Relaxed structures from a DFT study of a free-standing 1.74 nm diameter [100] nanowire of CoAl (Pm-3m); 60 atoms per repeat

They can include metastable forms, forms that only their symmetry keeps from distorting, and reference structures, such as a clean host or a free molecule. Many lattices were held, and may come from another functional.

A wire (30 Al and 30 Co atoms), relaxed in PBEsol:
60
Lattice="2.8232 0 0 0 28.2 0 0 -14.1 24.4219" pbc="T F F"
Al 1.412 5.477 3.914
Al 1.412 8.623 3.914
Co 0 7.05 5.102
Co 0 4.199 5.298
Co 0 9.901 5.298
Al 1.412 2.657 6.534
Al 1.412 11.443 6.534
Al 1.412 5.628 6.592
Al 1.412 8.472 6.592
Co 0 4.226 7.986
Co 0 7.05 7.975
Co 0 9.874 7.986
Co 0 1.431 8.095
Co 0 12.669 8.095
Al 1.412 -0.05 9.406
Al 1.412 2.838 9.387
Al 1.412 5.637 9.378
Al 1.412 8.463 9.378
Al 1.412 11.262 9.387
Al 1.412 14.15 9.406
Co 0 1.481 10.811
Co 0 4.264 10.799
Co 0 7.05 10.795
Co 0 9.836 10.799
Co 0 12.619 10.811
Co 0 -1.354 11.004
Co 0 15.454 11.004
Al 1.412 0.131 12.211
Al 1.412 2.866 12.211
Al 1.412 5.655 12.211
Al 1.412 8.445 12.211
Al 1.412 11.234 12.211
Al 1.412 13.969 12.211
Co 0 -1.354 13.418
Co 0 15.454 13.418
Co 0 1.481 13.611
Co 0 4.264 13.623
Co 0 7.05 13.627
Co 0 9.836 13.622
Co 0 12.619 13.611
Al 1.412 -0.05 15.016
Al 1.412 2.838 15.035
Al 1.412 5.637 15.044
Al 1.412 8.463 15.044
Al 1.412 11.262 15.035
Al 1.412 14.15 15.016
Co 0 1.431 16.327
Co 0 12.669 16.327
Co 0 4.226 16.436
Co 0 7.05 16.447
Co 0 9.874 16.436
Al 1.412 5.628 17.83
Al 1.412 8.472 17.83
Al 1.412 2.657 17.888
Al 1.412 11.443 17.888
Co 0 4.199 19.124
Co 0 9.901 19.124
Co 0 7.05 19.32
Al 1.412 5.477 20.508
Al 1.412 8.623 20.508
